Relaxed structures from a DFT study of Zn on Al's site in InAl7N8 (Cm)

They can include metastable forms and reference structures, such as a clean host or a free molecule. Learned potentials proposed many of the starting structures, and made any amorphous part.

A periodic cell (Al27In4N32Zn, charge -1), relaxed in r2SCAN:
64
Lattice="-5.0701 6.3149 5.4776 5.0701 6.3149 -5.4776 -5.1002 6.3149 -5.4806" pbc="T T T"
Al -0.032 11.04 -8.194
N -0.74 9.472 -7.443
Al -2.634 9.479 -7.317
Zn -2.501 12.629 -7.326
N -0.452 12.63 -7.281
Al -2.634 15.782 -7.316
N -2.991 6.315 -5.473
N 1.917 6.315 -5.452
In 5.066 6.315 -5.478
N -3.172 9.474 -5.454
In -0.002 9.474 -5.489
N 2.109 9.486 -5.48
In -5.068 12.631 -5.51
N -3.172 15.787 -5.453
Al -0.033 6.316 -5.441
Al -5.124 9.477 -5.441
N -2.991 12.63 -5.367
Al -0.032 12.631 -5.437
Al -5.124 15.784 -5.441
N -0.687 7.783 -4.482
Al -2.557 7.896 -4.532
Al 2.527 7.906 -4.515
N -5.758 8.009 -4.464
N -5.757 10.946 -4.469
Al -2.552 11.054 -4.512
N -0.666 11.156 -4.458
Al -2.552 14.206 -4.512
N -5.758 14.316 -4.469
N -5.758 17.252 -4.464
N 1.841 4.657 -2.775
N 1.841 7.975 -2.775
N -3.179 4.707 -2.726
Al -0.029 4.748 -2.735
Al -5.102 7.905 -2.717
N -3.179 7.925 -2.727
Al -0.028 7.883 -2.735
Al -5.106 11.033 -2.728
N -3.193 11.026 -2.697
Al -0.017 11.067 -2.719
Al -5.106 14.228 -2.728
N -3.193 14.235 -2.697
N -0.741 6.315 -1.975
N -5.81 9.474 -1.966
N -0.726 12.63 -1.962
Al -2.504 3.161 -1.826
N -0.593 3.151 -1.809
Al -2.639 6.316 -1.828
Al -2.504 9.47 -1.826
N -0.593 9.481 -1.809
Al -7.589 12.63 -1.824
N -5.667 12.63 -1.817
Al -2.616 12.631 -1.827
N -3.14 6.316 0.043
In -5.071 9.472 -0.012
N -2.961 9.46 -0.003
Al -7.627 11.05 0.947
Al -2.531 4.739 0.961
N -5.736 7.79 1.02
Al -2.532 7.892 0.961
Al -2.543 11.04 0.963
N -5.757 11.163 0.995
N -3.173 4.768 2.773
Al -5.087 7.878 2.76
N -3.173 7.863 2.773

A periodic cell (Al27In4N32Zn, charge +1), relaxed in r2SCAN:
64
Lattice="-5.0701 6.3149 5.4776 5.0701 6.3149 -5.4776 -5.1002 6.3149 -5.4806" pbc="T T T"
Al -0.057 11.029 -8.2
N -0.741 9.474 -7.434
Al -2.64 9.47 -7.3
Zn -2.54 12.63 -7.304
N -0.494 12.637 -7.266
Al -2.639 15.803 -7.304
N -2.981 6.321 -5.466
In -0.005 9.476 -5.484
N 2.12 9.495 -5.47
In -5.069 12.64 -5.512
Al -0.041 6.321 -5.441
N 1.906 6.322 -5.449
Al -5.127 9.482 -5.442
N -3.178 9.476 -5.444
Al -0.036 12.636 -5.411
Al -5.127 15.795 -5.441
N -3.178 15.797 -5.447
N -2.956 12.637 -5.348
N -0.684 7.79 -4.47
Al -2.569 7.902 -4.526
Al 2.518 7.901 -4.522
N -5.765 8.015 -4.47
N -5.745 10.961 -4.473
Al -2.553 11.03 -4.489
N -0.665 11.158 -4.457
Al -2.554 14.244 -4.491
N -5.745 14.317 -4.472
N -5.765 17.26 -4.465
N 1.864 4.674 -2.755
N 1.865 7.971 -2.761
N -3.191 4.733 -2.714
Al -0.035 4.756 -2.73
Al -5.127 7.933 -2.728
N -3.193 7.912 -2.713
Al -0.033 7.887 -2.729
Al -5.11 11.048 -2.718
N -3.193 11.029 -2.69
Al -0.023 11.076 -2.711
Al -5.11 14.228 -2.718
N -3.192 14.246 -2.69
N -0.73 6.322 -1.965
N -5.811 9.487 -1.957
N -0.727 12.637 -1.958
Al -2.516 3.172 -1.823
N -0.588 3.166 -1.809
Al -2.628 6.322 -1.818
Al -2.516 9.473 -1.823
N -0.589 9.477 -1.808
Al -7.592 12.637 -1.822
N -5.671 12.638 -1.813
Al -2.618 12.637 -1.819
In -0.005 0.007 -0.001
N -3.151 6.324 0.037
In -5.075 9.478 -0.009
N -2.95 9.465 0.009
Al -2.541 4.756 0.966
N -5.736 7.799 1.021
Al -2.54 7.89 0.968
Al -7.639 11.054 0.95
Al -2.553 11.059 0.957
N -5.753 11.166 1.005
N -3.172 4.774 2.774
Al -5.092 7.882 2.766
N -3.172 7.871 2.775

A periodic cell (Al27In4N32Zn, charge +1, atomic moments summing to 1.5 μB), relaxed in r2SCAN:
64
Lattice="-5.0701 6.3149 5.4776 5.0701 6.3149 -5.4776 -5.1002 6.3149 -5.4806" pbc="T T T"
Al -0.04 11.022 -8.207
N -0.74 9.467 -7.442
Al -2.627 9.47 -7.302
Zn -2.531 12.63 -7.309
N -0.487 12.63 -7.274
Al -2.627 15.791 -7.302
N -2.988 6.315 -5.474
Al -0.029 6.315 -5.456
N 1.915 6.316 -5.455
Al -5.115 9.474 -5.455
N -3.17 9.473 -5.45
In -0.003 9.473 -5.494
N 2.111 9.486 -5.474
Al -5.115 15.787 -5.455
N -3.17 15.787 -5.451
N -2.97 12.631 -5.375
Al -0.019 12.63 -5.424
N -0.687 7.78 -4.481
Al -2.566 7.892 -4.529
Al 2.527 7.897 -4.53
N -5.761 8.01 -4.472
N -5.746 10.947 -4.473
Al -2.55 11.031 -4.493
N -0.669 11.155 -4.46
Al -2.55 14.23 -4.493
N -5.747 14.315 -4.473
N -5.761 17.251 -4.471
N 1.855 4.675 -2.769
N 1.855 7.956 -2.769
N -3.189 4.72 -2.719
Al -0.036 4.748 -2.737
Al -5.111 7.924 -2.73
N -3.189 7.911 -2.719
Al -0.036 7.882 -2.737
Al -5.102 11.039 -2.722
N -3.192 11.024 -2.696
Al -0.018 11.07 -2.715
Al -5.101 14.222 -2.722
N -3.192 14.236 -2.696
N -0.731 6.315 -1.972
N -5.81 9.479 -1.965
N -0.726 12.63 -1.964
Al -2.51 3.163 -1.825
N -0.59 3.158 -1.816
Al -2.627 6.316 -1.824
Al -2.51 9.468 -1.825
N -0.59 9.472 -1.816
Al -7.585 12.63 -1.822
N -5.668 12.631 -1.821
Al -2.613 12.63 -1.827
N -3.14 6.315 0.037
In 0.025 6.316 -0.037
In -5.072 9.472 -0.017
N -2.958 9.46 0.004
Al -2.543 11.049 0.948
Al -7.636 11.053 0.949
Al -2.536 4.742 0.964
N -5.738 7.79 1.018
Al -2.536 7.889 0.964
N -5.757 11.165 0.997
N -3.173 4.764 2.77
Al -5.088 7.876 2.763
N -3.173 7.868 2.77
In -5.07 6.315 5.467

A periodic cell (Al27In4N32Zn, charge +3), relaxed in r2SCAN:
64
Lattice="-5.0701 6.3149 5.4776 5.0701 6.3149 -5.4776 -5.1002 6.3149 -5.4806" pbc="T T T"
Al -0.027 11.044 -8.185
N -0.759 9.494 -7.428
Zn -2.279 13.053 -7.409
N -0.435 12.658 -7.257
Al -2.586 9.285 -7.132
N -3.248 11.702 -6.2
Al -0.032 6.325 -5.453
N 1.917 6.345 -5.496
In -5.04 6.364 -5.488
In 0.022 9.481 -5.47
N 2.118 9.517 -5.465
Al -5.109 15.817 -5.465
N -3.165 15.828 -5.471
N -3.193 9.246 -5.356
Al -5.123 9.424 -5.406
Al -2.509 7.784 -4.469
N -0.649 7.781 -4.482
Al 2.526 7.935 -4.546
Al -2.524 10.789 -4.54
N -5.701 10.961 -4.494
N -0.713 11.178 -4.481
N -5.705 14.35 -4.47
N -5.757 17.288 -4.457
N -5.784 7.987 -4.438
Al -2.474 14.562 -4.337
N 1.812 8.048 -2.794
N -3.176 11.055 -2.771
N -3.168 4.726 -2.718
Al -0.208 4.81 -2.655
N -3.168 7.917 -2.701
Al -0.057 7.923 -2.736
Al -5.048 7.955 -2.735
Al -5.087 11.063 -2.736
Al -0.022 11.098 -2.733
Al -5.115 14.245 -2.706
N -3.198 14.275 -2.685
N -0.791 6.39 -1.954
N -5.8 9.502 -1.977
N -0.711 12.651 -1.953
Al -2.492 9.466 -1.871
Al -7.691 9.556 -1.87
Al -2.586 12.655 -1.892
Al -2.508 3.209 -1.774
N -0.577 3.157 -1.797
N 1.621 4.707 -1.83
Al -2.666 6.345 -1.79
N -0.59 9.519 -1.81
Al -7.573 12.622 -1.84
N -5.653 12.646 -1.828
In -0.051 6.364 -0.036
In -5.067 9.478 -0.035
N -2.962 9.469 -0.019
N -8.02 12.592 -0.011
Al -5.07 6.315 0.064
N -3.14 6.345 0.067
Al -2.402 11.092 0.561
Al -2.512 4.769 0.957
N -5.791 7.786 1.003
Al -2.51 7.912 0.963
Al -7.589 11.092 0.962
N -5.684 11.158 1.036
N -3.174 4.802 2.739
Al -5.075 7.879 2.765
N -3.168 7.887 2.754

A periodic cell (Al27In4N32Zn, charge +3, atomic moments summing to 1.4 μB), relaxed in r2SCAN:
64
Lattice="-5.0701 6.3149 5.4776 5.0701 6.3149 -5.4776 -5.1002 6.3149 -5.4806" pbc="T T T"
Al -0.008 11.041 -8.19
N -0.755 9.491 -7.433
Zn -2.208 13.062 -7.446
N -0.369 12.661 -7.276
Al -2.579 9.3 -7.151
N -3.204 11.742 -6.304
N 1.917 6.343 -5.481
In -5.049 6.354 -5.487
In 0.004 9.485 -5.469
N 2.097 9.516 -5.458
Al -5.106 15.814 -5.463
N -3.163 15.832 -5.468
Al -0.032 6.326 -5.442
N -3.201 9.289 -5.381
Al -5.143 9.424 -5.419
Al -2.512 7.807 -4.477
N -0.654 7.784 -4.475
Al 2.522 7.938 -4.539
Al -2.545 10.801 -4.506
N -5.723 10.937 -4.475
N -0.737 11.188 -4.487
N -5.697 14.341 -4.47
N -5.749 17.281 -4.454
N -5.781 7.986 -4.44
Al -2.471 14.57 -4.33
N 1.818 8.047 -2.786
N -3.189 11.055 -2.753
N -3.153 4.715 -2.72
N -3.15 7.934 -2.706
Al -0.048 7.915 -2.728
Al -5.028 7.961 -2.742
Al -5.103 11.055 -2.723
Al -0.03 11.096 -2.729
Al -5.113 14.236 -2.704
N -3.205 14.262 -2.685
Al -0.226 4.763 -2.641
N 1.684 4.774 -1.956
N -0.779 6.371 -1.952
N -5.801 9.492 -1.968
N -0.717 12.645 -1.952
Al -2.484 9.472 -1.853
Al -7.694 9.552 -1.866
Al -2.592 12.651 -1.874
N -0.612 3.133 -1.795
Al -2.519 3.192 -1.768
Al -2.677 6.344 -1.797
N -0.588 9.514 -1.809
Al -7.579 12.626 -1.834
N -5.66 12.643 -1.82
In -0.111 6.323 -0.018
In -5.064 9.477 -0.03
N -2.958 9.472 -0.003
N -8.025 12.606 -0.005
Al -5.067 6.318 0.053
N -3.131 6.344 0.072
Al -2.411 11.093 0.616
Al -2.524 4.76 0.967
N -5.792 7.781 1.001
Al -2.509 7.912 0.968
Al -7.585 11.096 0.961
N -5.68 11.156 1.045
N -3.184 4.805 2.747
Al -5.089 7.875 2.768
N -3.175 7.898 2.757

A periodic cell (Al27In4N32Zn, atomic moments summing to 0.8 μB), relaxed in r2SCAN:
64
Lattice="-5.0701 6.3149 5.4776 5.0701 6.3149 -5.4776 -5.1002 6.3149 -5.4806" pbc="T T T"
Al -0.046 11.023 -8.203
N -0.741 9.465 -7.441
Al -2.634 9.469 -7.311
Zn -2.54 12.63 -7.319
N -0.481 12.63 -7.27
Al -2.634 15.791 -7.312
N -2.986 6.314 -5.474
N 1.913 6.316 -5.452
N -3.173 9.471 -5.451
In 0 9.47 -5.49
N 2.116 9.488 -5.476
N -3.174 15.789 -5.451
Al -0.037 6.315 -5.442
Al -5.123 9.473 -5.445
N -2.964 12.631 -5.361
Al -0.027 12.63 -5.416
Al -5.123 15.787 -5.444
N -0.685 7.784 -4.477
Al -2.561 7.892 -4.532
Al 2.525 7.901 -4.521
N -5.761 8.007 -4.468
N -5.745 10.95 -4.475
Al -2.546 11.031 -4.5
N -0.663 11.152 -4.459
Al -2.546 14.23 -4.499
N -5.745 14.31 -4.474
N -5.761 17.253 -4.468
N 1.856 4.663 -2.768
N 1.856 7.967 -2.767
N -3.189 4.721 -2.719
Al -0.027 4.747 -2.736
Al -5.116 7.921 -2.726
N -3.189 7.91 -2.719
Al -0.027 7.883 -2.736
Al -5.104 11.038 -2.725
N -3.19 11.022 -2.696
Al -0.016 11.067 -2.716
Al -5.103 14.222 -2.725
N -3.19 14.238 -2.695
N -0.73 6.315 -1.974
N -5.81 9.479 -1.965
N -0.725 12.63 -1.965
Al -2.508 3.164 -1.824
N -0.59 3.156 -1.812
Al -2.625 6.315 -1.824
Al -2.508 9.466 -1.824
N -0.59 9.474 -1.812
Al -7.587 12.63 -1.825
N -5.666 12.631 -1.817
Al -2.613 12.63 -1.825
N -3.141 6.315 0.038
In 0.031 6.315 -0.038
In -5.071 9.474 -0.012
N -2.955 9.458 0.002
Al -7.632 11.052 0.946
Al -2.532 4.742 0.964
N -5.733 7.792 1.018
Al -2.532 7.889 0.963
Al -2.545 11.045 0.956
N -5.756 11.161 1
N -3.171 4.768 2.771
Al -5.087 7.877 2.762
N -3.171 7.863 2.77
In -5.071 6.315 5.472

A periodic cell (Al27In4N32Zn, charge +2, atomic moments summing to 0.7 μB), relaxed in r2SCAN:
64
Lattice="-5.0701 6.3149 5.4776 5.0701 6.3149 -5.4776 -5.1002 6.3149 -5.4806" pbc="T T T"
Al -0.021 11.043 -8.183
N -0.753 9.488 -7.429
Zn -2.291 12.981 -7.443
N -0.407 12.66 -7.278
Al -2.601 9.355 -7.153
N -3.21 11.775 -6.153
N 1.919 6.343 -5.489
In -5.045 6.357 -5.486
In 0.009 9.479 -5.47
N 2.103 9.517 -5.47
Al -5.113 15.81 -5.462
N -3.164 15.828 -5.468
Al -0.032 6.323 -5.443
N -3.197 9.257 -5.371
Al -5.127 9.437 -5.42
Al -2.545 10.824 -4.574
Al -2.516 7.798 -4.476
N -0.654 7.779 -4.476
Al 2.526 7.943 -4.542
N -5.731 10.957 -4.489
N -0.715 11.175 -4.48
N -5.704 14.334 -4.474
N -5.754 17.282 -4.456
N -5.78 7.991 -4.445
Al -2.482 14.537 -4.354
N 1.818 8.05 -2.799
N -3.184 11.055 -2.778
N -3.169 4.718 -2.719
Al -5.05 7.949 -2.734
N -3.165 7.927 -2.703
Al -0.051 7.913 -2.728
Al -5.101 11.056 -2.744
Al -0.023 11.094 -2.734
Al -5.119 14.24 -2.708
N -3.205 14.258 -2.695
Al -0.15 4.798 -2.619
N -5.798 9.497 -1.968
N -0.712 12.647 -1.953
N 1.681 4.774 -1.905
N -0.796 6.383 -1.949
Al -7.691 9.544 -1.87
Al -2.493 9.477 -1.869
Al -2.59 12.645 -1.886
N -0.605 3.144 -1.8
Al -2.509 3.197 -1.781
Al -2.668 6.343 -1.792
N -0.592 9.517 -1.809
Al -7.578 12.633 -1.834
N -5.657 12.642 -1.821
Al -5.082 6.31 0.048
In -0.008 6.343 -0.039
In -5.069 9.475 -0.025
N -2.96 9.473 -0.008
N -8.02 12.588 -0.001
N -3.15 6.344 0.068
Al -2.42 11.092 0.631
Al -2.519 4.767 0.958
N -5.792 7.779 1.002
Al -2.505 7.904 0.963
Al -7.575 11.086 0.974
N -5.669 11.157 1.057
N -3.177 4.805 2.748
Al -5.085 7.885 2.769
N -3.17 7.905 2.757

A periodic cell (Al27In4N32Zn, charge -1), relaxed in r2SCAN:
64
Lattice="-5.0701 6.3149 5.4776 5.0701 6.3149 -5.4776 -5.1002 6.3149 -5.4806" pbc="T T T"
Al -0.037 11.037 -8.202
N -0.745 9.473 -7.451
Al -2.638 9.485 -7.305
Al -2.52 12.629 -7.295
N -0.608 12.62 -7.286
Al -2.633 15.791 -7.297
In -5.062 6.334 -5.482
N 1.931 6.304 -5.462
In -0.029 9.466 -5.486
N 2.1 9.475 -5.479
N -3.221 9.58 -5.513
In -5.087 12.625 -5.483
N -2.977 12.646 -5.463
Al -0.032 6.307 -5.443
Al -5.121 9.479 -5.444
Al -0.036 12.626 -5.438
Al -5.121 15.792 -5.437
N -3.173 15.772 -5.442
N -0.547 7.766 -4.462
Zn -2.549 7.912 -4.508
Al 2.511 7.894 -4.521
N -5.774 8.011 -4.463
N -5.771 10.944 -4.461
Al -2.562 11.05 -4.531
N -0.681 11.164 -4.463
Al -2.548 14.21 -4.519
N -5.758 14.318 -4.468
N -5.751 17.265 -4.468
N -3.192 4.72 -2.711
Al -0.021 4.755 -2.726
N 1.892 4.769 -2.725
Al -5.109 7.913 -2.717
Al -0.011 7.873 -2.719
N 1.909 7.875 -2.692
Al -5.106 11.032 -2.726
N -3.191 11.033 -2.711
Al -0.026 11.066 -2.722
Al -5.109 14.225 -2.724
N -3.193 14.226 -2.712
N -3.237 7.917 -2.583
N -0.724 6.312 -1.955
N -5.822 9.482 -1.96
N -0.722 12.632 -1.962
Al -2.509 3.16 -1.826
N -0.595 3.157 -1.825
Al -2.617 6.325 -1.82
Al -2.509 9.463 -1.818
N -0.581 9.472 -1.807
Al -7.59 12.619 -1.835
N -5.663 12.628 -1.825
Al -2.605 12.627 -1.828
N -8.049 12.538 -0.051
N -3.156 6.306 0.044
In -5.063 9.47 -0.017
N -2.953 9.483 0.026
Al -2.544 4.726 0.954
N -5.738 7.784 1.01
Al -2.537 7.895 0.958
Al -7.619 11.047 0.951
N -5.738 11.148 1.011
Al -2.525 11.061 0.956
N -3.185 4.742 2.751
Al -5.091 7.877 2.756
N -3.177 7.877 2.763

A periodic cell (Al27In4N32Zn, charge +1), relaxed in r2SCAN:
64
Lattice="-5.0701 6.3149 5.4776 5.0701 6.3149 -5.4776 -5.1002 6.3149 -5.4806" pbc="T T T"
Al -0.029 11.051 -8.191
N -0.741 9.482 -7.442
Al -2.635 9.489 -7.315
Al -2.52 12.639 -7.294
N -0.594 12.641 -7.284
Al -2.627 15.809 -7.292
In -5.059 6.359 -5.473
In -0.048 9.471 -5.484
N 2.079 9.475 -5.462
N -3.219 9.572 -5.498
In -5.094 12.635 -5.472
N -2.981 12.646 -5.46
N 1.934 6.326 -5.45
Al -0.029 12.636 -5.435
Al -5.112 15.804 -5.439
N -3.165 15.798 -5.44
Zn -2.552 7.936 -4.506
Al 2.522 7.902 -4.512
N -5.764 8.028 -4.46
N -5.787 10.944 -4.46
Al -2.555 11.067 -4.504
N -0.674 11.163 -4.455
Al -2.553 14.225 -4.504
N -5.75 14.333 -4.464
N -5.737 17.282 -4.464
N -0.586 7.728 -4.44
N -3.185 4.734 -2.705
Al -0.019 4.762 -2.718
N 1.897 4.777 -2.713
Al -5.108 7.935 -2.715
Al -0.011 7.879 -2.679
N 1.908 7.889 -2.698
Al -5.105 11.039 -2.724
N -3.186 11.046 -2.701
Al -0.021 11.078 -2.709
Al -5.1 14.237 -2.723
N -3.189 14.234 -2.704
N -3.213 7.935 -2.599
N -5.813 9.49 -1.955
N -0.721 6.315 -1.945
Al -7.576 12.637 -1.866
N -0.709 12.641 -1.943
Al -2.52 3.166 -1.825
N -0.6 3.166 -1.817
Al -2.61 6.328 -1.808
Al -2.501 9.492 -1.799
N -0.577 9.48 -1.804
N -5.655 12.639 -1.825
Al -2.601 12.643 -1.819
N -8.02 12.565 -0.054
Al -0.031 3.183 0.024
N -3.155 6.324 0.045
In -5.06 9.462 -0.009
N -2.948 9.496 0.036
Al -5.077 12.598 0.012
Al -2.564 4.748 0.963
N -5.746 7.783 1.019
Al -2.531 7.909 0.961
Al -7.597 11.05 0.976
Al -2.53 11.078 0.964
N -5.723 11.152 1.013
N -3.182 4.759 2.767
Al -5.093 7.885 2.761
N -3.174 7.89 2.764

A periodic cell (Al27In4N32Zn, atomic moments summing to 0.8 μB), relaxed in r2SCAN:
64
Lattice="-5.0701 6.3149 5.4776 5.0701 6.3149 -5.4776 -5.1002 6.3149 -5.4806" pbc="T T T"
Al -0.033 11.036 -8.205
N -0.742 9.468 -7.453
Al -2.638 9.484 -7.319
Al -2.525 12.625 -7.303
N -0.606 12.622 -7.294
Al -2.632 15.785 -7.303
In -5.068 6.34 -5.478
N 1.927 6.308 -5.463
In -0.046 9.468 -5.496
N 2.078 9.459 -5.47
N -3.222 9.575 -5.518
In -5.095 12.619 -5.481
N -2.988 12.645 -5.474
N -3.174 15.778 -5.45
Al -0.043 12.623 -5.441
Al -5.122 15.787 -5.444
N -0.568 7.733 -4.467
Zn -2.579 7.928 -4.51
Al 2.531 7.884 -4.525
N -5.757 8.012 -4.465
N -5.784 10.94 -4.467
Al -2.566 11.058 -4.532
N -0.683 11.15 -4.465
Al -2.552 14.207 -4.523
N -5.759 14.316 -4.474
N -5.739 17.269 -4.476
N -3.189 4.716 -2.712
Al -0.02 4.748 -2.725
N 1.895 4.765 -2.732
Al -5.11 7.916 -2.712
Al -0.019 7.86 -2.696
N 1.897 7.872 -2.714
Al -5.109 11.024 -2.733
N -3.192 11.031 -2.717
Al -0.027 11.062 -2.721
Al -5.104 14.221 -2.735
N -3.19 14.222 -2.715
N -3.222 7.919 -2.592
N -0.729 6.302 -1.954
N -5.82 9.478 -1.956
N -0.713 12.627 -1.952
Al -7.581 12.619 -1.866
Al -2.516 3.152 -1.828
N -0.599 3.152 -1.822
Al -2.619 6.315 -1.812
Al -2.509 9.473 -1.81
N -0.584 9.465 -1.816
N -5.662 12.625 -1.834
Al -2.605 12.625 -1.832
N -8.03 12.536 -0.057
Al -0.026 3.172 0.028
N -3.166 6.304 0.043
In -5.062 9.453 -0.013
N -2.956 9.481 0.026
Al -5.088 12.583 0.01
Al -2.556 4.727 0.955
N -5.744 7.776 1.012
Al -2.538 7.893 0.954
Al -7.602 11.026 0.964
N -5.729 11.137 1.008
Al -2.525 11.059 0.951
N -3.188 4.741 2.757
Al -5.093 7.873 2.753
N -3.177 7.875 2.761

A periodic cell (Al27In4N32Zn, charge -1), relaxed in r2SCAN:
64
Lattice="-5.0701 6.3149 5.4776 5.0701 6.3149 -5.4776 -5.1002 6.3149 -5.4806" pbc="T T T"
Al -0.04 11.033 -8.194
N -0.742 9.456 -7.456
Al -2.625 9.475 -7.311
Al -2.504 12.63 -7.298
Al -2.64 15.794 -7.303
N -0.627 12.522 -7.226
In -5.088 6.328 -5.471
N -2.969 6.315 -5.475
N 1.908 6.309 -5.453
N -3.163 9.476 -5.456
In -0.021 9.488 -5.499
N 2.086 9.487 -5.475
In -5.09 12.634 -5.489
N -2.986 12.635 -5.46
Al -0.035 6.309 -5.449
Al -5.121 9.473 -5.446
Al -0.042 12.617 -5.438
Al -5.122 15.792 -5.434
N -3.181 15.787 -5.438
N -5.802 8.022 -4.555
N -0.65 7.784 -4.483
Al -2.534 7.893 -4.517
Al 2.528 7.902 -4.523
N -5.757 10.948 -4.473
Al -2.555 11.055 -4.516
Al -2.548 14.21 -4.521
N -5.761 14.321 -4.468
N -5.759 17.258 -4.464
N -0.681 11.156 -4.444
N -3.187 4.719 -2.716
Al -0.016 4.753 -2.732
N 1.892 4.753 -2.715
Zn -5.078 7.904 -2.711
N -3.052 7.916 -2.713
Al -0.034 7.875 -2.725
N 1.883 7.874 -2.708
Al -5.113 11.036 -2.723
N -3.192 11.037 -2.708
Al -0.024 11.073 -2.713
Al -5.103 14.224 -2.729
N -3.186 14.23 -2.709
N -0.709 6.303 -1.961
N -0.723 12.629 -1.958
N -5.867 9.565 -1.933
Al -2.502 3.165 -1.822
N -0.583 3.167 -1.827
Al -2.604 6.323 -1.831
Al -2.492 9.47 -1.827
N -0.565 9.481 -1.802
Al -7.586 12.629 -1.829
N -5.667 12.646 -1.824
Al -2.608 12.63 -1.821
N -3.151 6.317 0.031
In -5.077 9.462 -0.037
N -2.96 9.475 0.009
Al -2.537 4.737 0.958
N -5.74 7.782 1.015
Al -2.54 7.896 0.955
Al -7.613 11.052 0.955
Al -2.538 11.053 0.957
N -5.737 11.159 1.009
N -3.19 4.767 2.76
Al -5.096 7.877 2.759
N -3.18 7.876 2.766

A periodic cell (Al27In4N32Zn, charge +1), relaxed in r2SCAN:
64
Lattice="-5.0701 6.3149 5.4776 5.0701 6.3149 -5.4776 -5.1002 6.3149 -5.4806" pbc="T T T"
Al -0.033 10.967 -8.171
N -0.742 9.411 -7.43
Al -2.74 15.744 -7.379
Al -2.623 9.453 -7.301
Al -2.533 12.582 -7.287
N -0.654 12.423 -7.174
Al -0.011 6.297 -5.46
In -0.019 9.501 -5.481
N 2.095 9.487 -5.453
N -2.975 12.63 -5.452
N -3.124 15.787 -5.484
N -3.009 6.339 -5.449
N 1.958 6.345 -5.422
In -5.111 6.408 -5.365
N -3.174 9.476 -5.433
Al -5.104 9.6 -5.413
Al -0.033 12.587 -5.401
Al -5.101 15.819 -5.44
N -0.634 7.768 -4.507
Al -2.501 7.904 -4.521
N -5.753 11.085 -4.541
Al -2.543 11.06 -4.506
Al -2.539 14.2 -4.52
N -5.759 14.368 -4.468
N -5.753 17.293 -4.451
Al 2.424 7.943 -4.433
N -0.676 11.154 -4.393
N -5.892 8.416 -4.058
Al -0.008 4.702 -2.754
Al -5.084 11.067 -2.838
N -3.179 4.692 -2.722
N 1.887 4.715 -2.717
Al -0.086 7.849 -2.733
N 1.807 7.818 -2.671
N -2.958 7.896 -2.699
N -3.189 11.037 -2.697
Al -0.017 11.087 -2.668
Al -5.105 14.197 -2.727
N -3.187 14.217 -2.711
Zn -4.863 7.611 -2.546
N -5.933 9.346 -2.488
N -0.699 6.251 -2.002
N -0.705 12.672 -1.868
Al -2.511 3.142 -1.808
N -0.584 3.138 -1.773
Al -2.556 6.272 -1.821
Al -2.46 9.481 -1.825
N -0.548 9.483 -1.792
Al -7.605 12.625 -1.821
N -5.673 12.572 -1.823
Al -2.603 12.643 -1.805
In 0.037 6.421 -0.07
In -5.093 9.403 -0.139
N -3.154 6.323 0.022
N -2.991 9.483 -0.015
Al -2.53 4.769 0.949
Al -2.541 7.901 0.949
Al -7.615 11.048 0.946
N -5.724 11.098 0.932
N -5.728 7.786 1.006
Al -2.545 11.05 0.967
N -3.183 4.764 2.765
Al -5.075 7.889 2.77
N -3.171 7.866 2.764

A periodic cell (Al27In4N32Zn, charge +1, atomic moments summing to 1.5 μB), relaxed in r2SCAN:
64
Lattice="-5.0701 6.3149 5.4776 5.0701 6.3149 -5.4776 -5.1002 6.3149 -5.4806" pbc="T T T"
Al -0.036 11.006 -8.192
N -0.738 9.45 -7.436
Al -2.624 9.468 -7.31
Al -2.523 12.622 -7.305
Al -2.677 15.792 -7.31
N -0.611 12.529 -7.221
In -5.082 6.321 -5.462
N -2.98 6.318 -5.471
Al -0.034 6.311 -5.456
N -3.169 9.478 -5.455
In -0.02 9.49 -5.486
N 2.096 9.483 -5.469
N -2.978 12.632 -5.468
N 1.914 6.318 -5.448
Al -0.034 12.613 -5.413
Al -5.122 15.794 -5.433
N -3.173 15.787 -5.449
N -0.65 7.785 -4.476
Al -2.533 7.901 -4.549
Al 2.491 7.904 -4.516
N -5.795 8.056 -4.523
N -5.754 10.963 -4.488
Al -2.553 11.05 -4.518
Al -2.552 14.212 -4.517
N -5.755 14.323 -4.469
N -5.758 17.267 -4.459
N -0.677 11.156 -4.435
Al -5.096 11.069 -2.755
N -3.188 4.715 -2.717
Al -0.018 4.743 -2.738
N 1.895 4.75 -2.715
Zn -5.085 7.858 -2.697
N -3.048 7.902 -2.715
Al -0.027 7.876 -2.724
N 1.891 7.87 -2.706
N -3.188 11.035 -2.71
Al -0.02 11.075 -2.704
Al -5.103 14.221 -2.726
N -3.19 14.226 -2.711
N -0.711 6.305 -1.972
N -5.857 9.554 -1.963
N -0.721 12.644 -1.937
Al -2.509 3.155 -1.83
N -0.587 3.164 -1.827
Al -2.604 6.289 -1.812
Al -2.484 9.492 -1.815
N -0.564 9.476 -1.804
Al -7.593 12.636 -1.831
N -5.673 12.632 -1.821
Al -2.613 12.637 -1.821
Al -0.011 3.199 0.007
N -3.155 6.317 0.033
In 0.007 6.337 -0.021
In -5.071 9.45 -0.024
N -2.967 9.475 0.009
Al -2.539 4.747 0.957
N -5.742 7.784 1.013
Al -2.537 7.893 0.958
Al -7.625 11.048 0.95
Al -2.54 11.055 0.957
N -5.74 11.151 0.991
N -3.181 4.765 2.764
Al -5.09 7.883 2.756
N -3.179 7.877 2.764
